Relaxed surfaces of MgSiN2 (Pna21)

Miller indices refer to the conventional cell with roughly a = 5.2 Å, b = 6.4 Å, c = 5.0 Å. A slab's termination, or an adsorbate's site, needn't be the most stable one. Unless it was free, the lattice is the bulk crystal's, which may come from another functional.

A (100) slab (8 Mg, 16 N and 8 Si atoms), relaxed in LDA:
32
Lattice="4.9511 0 0 0 6.4093 0 0 0 23.3084" pbc="T T F"
N 4.472 4.16 7.203
Mg 2.481 4.034 7.253
N 4.191 0.632 7.581
Si 2.575 0.756 7.776
N 1.697 5.775 7.995
Mg 4.884 2.462 8.093
Si 4.897 5.524 8.057
N 1.998 2.255 8.292
N 4.517 5.431 9.812
Si 2.481 2.433 10.011
Mg 2.424 5.572 9.983
N 4.194 2.605 10.098
N 1.713 3.817 10.647
Mg 4.892 0.798 10.731
Si 4.94 4.023 10.727
N 2.026 0.995 10.883
N 4.502 4.199 12.426
Si 2.465 0.818 12.582
Mg 2.417 4.003 12.577
N 4.189 0.613 12.661
N 1.718 5.809 13.21
Mg 4.9 2.367 13.326
Si 0.006 5.638 13.297
N 2.041 2.227 13.496
N 4.473 5.46 15.016
Mg 2.408 5.667 15.216
Si 2.421 2.319 15.251
N 4.173 2.571 15.313
Si 0.099 3.961 15.532
N 1.716 3.837 15.728
Mg 0.006 0.829 16.055
N 1.997 0.955 16.105

A (010) slab (8 Mg, 16 N and 8 Si atoms), relaxed in LDA:
32
Lattice="4.9511 0 0 0 5.2361 0 0 0 25.9204" pbc="T T F"
N 4.473 4.697 7.174
Mg 2.467 4.763 7.328
N 1.7 2.882 7.563
Si 0.078 3.243 7.659
N 4.177 2.318 8.786
Mg 4.9 0.456 8.887
Si 2.45 2.218 8.953
N 2.024 0.541 9.127
N 2.026 3.158 10.374
Si 2.474 4.845 10.537
Mg 4.883 3.04 10.609
N 4.199 4.965 10.724
N 1.721 0.236 11.961
Si 4.948 0.346 12.149
Mg 2.414 2.153 12.156
N 4.5 2.022 12.366
N 4.5 4.64 13.555
Si 4.948 2.964 13.772
Mg 2.414 4.771 13.765
N 1.721 2.854 13.959
N 4.199 2.347 15.197
Mg 4.883 0.422 15.311
Si 2.474 2.227 15.383
N 2.026 0.54 15.546
N 2.024 3.159 16.794
Mg 4.9 3.074 17.033
Si 2.45 4.836 16.967
N 4.177 4.936 17.135
Si 0.078 0.625 18.261
N 1.7 0.264 18.357
Mg 2.467 2.145 18.593
N 4.473 2.079 18.747

A (110) slab (12 Mg, 24 N and 12 Si atoms), relaxed in LDA with the first 16 atoms held:
48
Lattice="4.9511 0 0 0 8.2762 0 0 0 25.836" pbc="T T F"
Mg 4.894 0.499 11.215
N 2.028 0.421 11.444
Si 2.475 7.014 11.609
N 4.199 6.939 11.815
N 1.723 3.128 12.215
Si 4.951 3.345 12.182
Si 2.475 1.63 12.626
N 4.199 1.847 12.594
N 1.723 6.312 12.994
Si 4.951 6.237 13.2
N 4.504 4.554 13.364
Mg 2.418 4.475 13.594
N 2.028 1.133 14.243
Mg 4.894 0.893 14.274
N 4.504 7.154 14.621
Mg 2.418 7.394 14.59
Mg 0.009 5.434 7.183
N 2.001 5.395 7.361
N 4.212 3.673 7.751
Si 2.589 3.928 7.878
N 1.715 8.112 8.185
Si 0.068 0.009 8.262
Si 2.456 6.631 8.52
N 4.192 6.806 8.452
N 1.73 2.997 8.946
Si 0.002 2.936 9.127
N 4.496 1.267 9.292
Mg 2.434 1.159 9.523
N 2.053 6.1 10.142
Mg 4.9 5.862 10.245
N 4.513 3.845 10.532
Mg 2.436 4.116 10.648
Mg 4.896 3.839 15.342
N 2.036 3.757 15.459
Si 2.479 2.08 15.677
N 4.201 1.989 15.817
N 1.711 6.467 16.251
Si 4.939 6.696 16.29
Si 2.448 4.959 16.736
N 4.178 5.2 16.66
N 1.716 1.372 17.062
Si 4.917 1.326 17.291
N 4.466 7.933 17.372
Mg 2.46 7.821 17.554
Mg 4.92 4.26 18.342
N 1.974 4.482 18.282
N 4.444 2.31 18.597
Mg 2.44 2.587 18.578

A (210) slab (20 Mg, 40 N and 20 Si atoms), relaxed in LDA with the first 27 atoms held:
80
Lattice="4.9511 0 0 0 13.8468 0 0 0 25.9123" pbc="T T F"
Si 4.951 3.355 10.878
Si 2.475 7.032 11.404
N 4.199 7.249 11.436
N 1.723 8.584 11.449
Si 4.951 8.801 11.481
Si 2.475 12.478 12.007
Mg 4.894 0.431 12.147
N 4.199 12.346 12.182
N 2.028 0.288 12.343
N 4.504 3.816 12.505
Mg 2.418 4.055 12.545
Mg 4.894 5.845 12.763
N 2.028 6.084 12.804
N 4.504 9.612 12.966
N 1.723 11.401 13.126
Mg 2.418 9.469 13.162
Si 4.951 11.269 13.301
Si 2.475 1.099 13.827
N 4.199 1.316 13.86
N 1.723 2.651 13.872
Si 4.951 2.868 13.905
Si 2.475 6.545 14.431
N 4.199 6.412 14.606
Mg 4.894 8.344 14.57
N 2.028 8.202 14.767
N 4.504 11.729 14.929
Mg 2.418 11.969 14.969
N 4.178 10.395 7.393
Mg 4.909 12.266 7.359
Si 2.548 10.572 7.538
N 1.953 12.131 7.533
N 4.45 1.92 7.69
Mg 2.442 2.175 7.709
Mg 4.92 3.839 7.932
N 1.985 4.14 7.982
Mg 2.429 7.353 8.249
N 4.434 7.576 8.204
N 1.695 9.324 8.24
Si 4.893 9.168 8.426
N 1.697 0.704 8.997
Si 4.912 0.964 8.998
Si 2.457 13.023 8.959
N 4.18 13.211 8.987
Si 2.449 4.554 9.558
Mg 4.892 6.353 9.696
N 4.184 4.436 9.786
N 2.011 6.215 9.954
N 4.527 9.772 10.092
Mg 2.416 9.949 10.152
Mg 4.886 11.791 10.303
N 2.034 12.034 10.381
N 4.511 1.686 10.591
Mg 2.415 1.582 10.691
N 1.719 3.495 10.759
Mg 4.912 13.74 15.059
N 2.035 0.161 15.265
N 4.528 3.673 15.445
Mg 2.44 3.572 15.505
N 1.74 5.477 15.603
Si 0.017 5.359 15.707
Si 2.445 8.963 16.299
N 4.184 9.215 16.284
N 1.719 10.566 16.296
Si 4.95 10.731 16.307
Si 2.498 0.566 16.882
N 4.225 0.471 17.029
Mg 4.95 2.36 17.006
N 2.054 2.234 17.224
N 4.499 5.859 17.377
Mg 2.422 6.192 17.461
Mg 0.006 7.925 17.63
N 2.012 8.103 17.691
N 4.467 11.554 17.807
Si 0.126 13.089 17.763
Mg 2.465 11.374 17.968
N 1.75 13.303 17.966
Si 2.604 3.317 18.377
Si 0.061 4.777 18.579
N 4.22 3.298 18.696
N 1.724 4.661 18.724

A (120) slab (16 Mg, 32 N and 16 Si atoms), relaxed in LDA:
64
Lattice="4.9511 0 0 0 12.2779 0 0 0 23.9333" pbc="T T F"
N 1.729 12.131 7.165
N 1.968 3.218 7.354
Mg 4.945 2.97 7.481
Mg 0.011 6.02 7.505
N 1.723 8.884 7.535
N 1.996 6.068 7.7
Si 0.226 12.114 7.72
Si 0.13 9.078 7.781
Mg 2.412 1.457 8.129
N 4.467 10.6 8.139
N 4.179 7.76 8.228
Mg 2.456 10.63 8.207
Si 2.423 4.499 8.326
Si 2.435 7.551 8.347
N 4.44 1.19 8.419
N 4.176 4.531 8.582
N 1.704 4.377 9.939
Si 4.934 1.307 10.129
Si 4.946 4.348 10.126
N 2.034 7.691 10.062
N 1.697 1.093 10.165
Mg 4.895 7.424 10.217
N 2.034 10.561 10.342
Mg 4.905 10.578 10.251
N 4.477 2.819 10.836
N 4.179 0.016 10.985
Mg 2.391 2.815 11.031
Mg 2.409 5.88 11.033
Si 2.473 9.037 11.07
Si 2.452 12.112 11.058
N 4.475 5.677 11.183
N 4.198 9.007 11.31
N 1.722 8.858 12.623
N 1.999 12.187 12.75
Mg 4.867 2.772 12.902
N 1.703 5.57 12.948
Si 4.928 5.752 12.876
Si 4.948 8.827 12.863
Mg 4.885 11.985 12.901
N 2.001 2.767 13.097
N 4.51 7.303 13.591
Mg 2.429 7.286 13.682
Mg 2.419 10.44 13.716
Si 2.47 1.238 13.807
Si 2.458 4.279 13.804
N 4.173 4.494 13.768
N 4.51 10.173 13.871
N 4.179 1.209 13.994
N 1.7 1.055 15.351
N 1.964 4.396 15.514
Si 4.898 1.087 15.608
Si 4.911 10.313 15.586
Mg 4.932 7.234 15.726
N 1.704 10.105 15.705
Mg 4.887 4.129 15.804
N 1.992 7.264 15.794
Si 2.702 5.75 16.214
Si 2.605 8.786 16.153
N 4.472 11.796 16.233
N 4.198 8.98 16.398
Mg 2.486 11.844 16.428
Mg 2.469 2.616 16.452
N 4.443 2.369 16.58
N 4.204 5.734 16.768

A (110) slab (24 Mg, 48 N and 24 Si atoms), relaxed in LDA:
96
Lattice="4.9511 0 0 0 16.5525 0 0 0 26.8632" pbc="T T F"
Mg 4.921 13.894 7.223
N 1.955 14.234 7.179
N 4.439 11.982 7.536
Mg 2.442 12.32 7.507
Mg 0.009 0.328 8.221
Mg 4.917 8.905 8.201
N 2.003 0.34 8.407
N 1.967 8.723 8.442
Si 2.42 15.175 8.491
N 4.218 7.028 8.8
N 4.17 15.14 8.751
Si 2.588 7.269 8.908
Si 4.9 11.629 9.112
N 1.731 3.096 9.188
N 1.685 11.399 9.22
Si 2.439 1.543 9.496
N 4.185 1.807 9.455
Si 0.127 3.205 9.469
Si 2.461 9.957 9.622
N 4.177 10.103 9.624
N 1.746 6.295 9.977
N 1.701 14.588 9.998
Si 0.017 6.262 10.142
Si 4.939 14.473 10.158
N 4.515 4.565 10.298
N 4.484 12.805 10.377
Mg 2.462 4.447 10.476
Mg 2.397 12.764 10.558
Mg 4.9 0.824 11.238
N 2.044 1.147 11.174
N 2.028 9.389 11.25
Mg 4.899 9.194 11.271
Mg 2.41 15.647 11.535
N 4.525 7.133 11.592
Mg 2.433 7.416 11.644
N 4.48 15.419 11.583
Mg 4.92 3.82 12.269
Mg 4.882 12.092 12.251
N 2.046 3.758 12.433
N 2.02 11.99 12.498
Si 2.483 2.049 12.591
Si 2.477 10.328 12.666
N 4.212 1.993 12.793
N 4.201 10.229 12.885
Si 0.013 6.661 13.224
N 1.707 14.715 13.236
Si 4.936 14.929 13.197
N 1.733 6.438 13.259
Si 2.489 4.939 13.639
N 4.208 5.162 13.604
N 4.183 13.438 13.628
Si 2.46 13.224 13.666
N 1.725 1.371 13.978
N 1.736 9.607 14.07
Si 0.001 1.272 14.197
Si 0.007 9.551 14.272
N 4.522 7.842 14.43
N 4.495 16.162 14.365
Mg 2.445 7.78 14.594
Mg 2.407 16.06 14.612
Mg 4.909 4.184 15.219
N 2.049 4.467 15.271
Mg 4.886 12.505 15.328
N 2.004 12.734 15.28
N 4.503 2.211 15.613
Mg 2.423 2.406 15.593
Mg 2.424 10.776 15.625
N 4.519 10.453 15.69
Mg 4.872 15.388 16.305
Mg 4.938 7.153 16.387
N 2.009 15.348 16.486
N 2.039 7.035 16.565
Si 2.493 5.338 16.721
Si 2.464 13.679 16.706
N 4.222 5.305 16.886
N 4.177 13.565 16.865
N 1.701 1.497 17.239
Si 4.936 1.643 17.241
Si 2.603 8.395 17.394
N 1.71 9.793 17.409
Si 4.915 10.057 17.368
N 4.161 0.201 17.643
N 4.206 8.504 17.676
Si 2.424 16.524 17.751
Si 0.113 4.331 17.955
N 1.742 4.572 18.063
N 1.694 13.013 18.112
N 4.443 2.877 18.421
Si 4.896 12.978 18.372
N 4.478 11.26 18.456
Mg 2.485 11.272 18.642
Mg 2.441 2.695 18.662
N 1.964 16.17 19.327
Mg 4.917 15.833 19.357
Mg 2.446 14.259 19.641
N 4.431 13.919 19.685

A (210) slab (40 Mg, 80 N and 40 Si atoms), relaxed in LDA:
160
Lattice="4.9511 0 0 0 27.6937 0 0 0 26.5158" pbc="T T F"
N 4.223 25.105 7.103
N 1.761 26.456 7.143
Si 2.598 25.054 7.41
Si 0.141 26.463 7.461
N 4.228 2.67 7.92
Mg 4.936 4.636 7.948
N 4.163 16.165 8.03
Mg 4.912 18.003 7.966
Si 2.603 2.889 8.124
N 1.983 4.413 8.117
N 1.958 17.921 8.117
N 4.499 21.568 8.146
Si 2.535 16.346 8.183
Mg 2.493 21.661 8.206
Mg 4.91 23.463 8.331
N 4.452 7.953 8.353
Mg 2.447 8.263 8.404
N 2.036 23.827 8.376
Mg 4.912 9.904 8.643
N 4.544 27.548 8.604
N 1.983 10.21 8.694
N 1.754 1.63 8.826
Mg 2.403 13.106 8.899
N 4.415 13.363 8.869
N 1.678 15.12 8.907
Mg 2.48 27.45 8.868
Si 0.027 1.542 8.977
Si 4.873 14.949 9.088
Si 2.458 18.821 9.536
N 4.184 19.049 9.537
N 1.709 20.375 9.537
Si 4.925 20.631 9.5
Si 2.472 5.255 9.607
N 4.19 5.394 9.637
N 1.696 6.751 9.677
Si 4.907 7.022 9.668
Si 2.509 24.303 10.081
N 4.226 24.188 10.168
Si 2.424 10.526 10.294
N 2.073 26.005 10.322
Mg 4.933 26.085 10.301
N 4.156 10.39 10.537
Mg 4.864 12.307 10.47
N 4.516 1.912 10.606
N 1.978 12.156 10.728
N 4.517 15.617 10.742
Mg 2.433 2.187 10.807
Mg 2.397 15.774 10.82
Mg 4.894 3.997 10.943
Mg 4.876 17.635 10.926
N 2.038 4.206 10.983
N 2.034 17.877 10.957
N 4.511 21.437 11.037
N 1.728 23.247 11.14
N 4.489 7.657 11.283
Mg 2.416 21.273 11.251
Si 4.947 23.08 11.336
Mg 2.407 7.568 11.406
N 1.693 9.446 11.483
Si 4.93 9.319 11.609
N 1.725 0.669 11.913
Si 2.482 26.802 11.88
N 4.201 27.046 11.887
Si 0.004 0.896 11.991
Si 2.458 12.967 12.158
N 4.174 13.185 12.232
N 1.699 14.506 12.221
Si 4.931 14.732 12.187
Si 2.477 4.604 12.639
Si 2.47 18.378 12.584
Mg 4.893 20.177 12.645
N 4.203 4.464 12.822
Mg 4.891 6.416 12.806
N 4.194 18.259 12.763
N 2.011 20.037 12.854
N 4.498 23.603 12.922
N 2.024 6.238 13.045
Mg 2.421 23.815 13.03
Mg 2.416 10.022 13.244
N 2.013 25.854 13.229
N 4.489 9.759 13.287
Mg 4.891 25.592 13.271
N 4.5 1.682 13.471
Mg 4.897 11.798 13.486
N 2.022 12.011 13.593
Mg 2.415 1.504 13.71
N 1.728 3.456 13.694
N 4.487 15.577 13.662
N 1.718 17.355 13.753
Si 0.001 3.316 13.877
Mg 2.417 15.437 13.87
Si 4.946 17.235 13.932
Si 2.455 20.881 14.329
N 4.175 21.107 14.295
N 1.698 22.429 14.284
Si 4.933 22.647 14.358
Si 2.479 7.024 14.525
N 4.201 7.251 14.603
N 1.725 8.568 14.628
Si 0.006 8.811 14.636
Si 2.454 26.294 14.906
N 4.168 26.168 15.033
Mg 4.882 0.352 15.11
N 2.013 0.263 15.233
Si 2.471 12.534 15.179
Mg 4.891 14.34 15.265
N 4.204 12.367 15.376
N 4.513 3.714 15.533
N 2.035 14.177 15.479
Mg 2.418 3.923 15.573
N 4.509 17.737 15.559
Mg 2.4 17.978 15.589
Mg 4.908 5.733 15.709
Mg 4.873 19.839 15.696
N 2.041 19.997 15.774
N 4.453 23.457 15.788
N 2.041 6.008 15.91
Mg 2.389 23.307 16.046
N 1.68 25.223 15.979
Mg 2.457 9.529 16.214
N 4.549 9.609 16.194
Si 4.9 25.088 16.222
N 1.75 11.426 16.348
Si 0.034 11.31 16.435
Si 2.431 0.898 16.848
N 4.171 1.169 16.838
N 1.715 2.526 16.879
Si 4.947 2.665 16.909
Si 2.45 14.982 17.015
N 4.185 15.239 16.979
N 1.708 16.565 16.978
Si 4.934 16.792 16.979
Si 2.397 20.665 17.427
Si 2.503 6.378 17.539
Mg 0.005 8.164 17.648
N 4.154 20.494 17.609
N 1.94 22.25 17.646
Mg 4.878 22.507 17.617
N 4.229 6.29 17.69
N 4.459 25.404 17.822
N 2.069 8.065 17.912
Mg 2.436 25.71 17.873
N 4.512 11.787 18.14
Mg 4.922 27.35 18.112
Mg 2.434 12.151 18.185
N 1.977 27.66 18.162
Mg 0.017 13.953 18.31
Si 0.059 19.267 18.333
N 4.458 3.507 18.398
Si 0.128 5.031 18.391
N 2.023 14.045 18.37
N 4.434 17.693 18.399
Mg 2.436 17.61 18.55
N 1.687 19.449 18.486
Mg 2.461 3.284 18.567
N 1.753 5.25 18.596
Si 2.617 9.15 19.055
Si 0.122 10.56 19.106
N 4.237 9.157 19.373
N 1.748 10.508 19.413
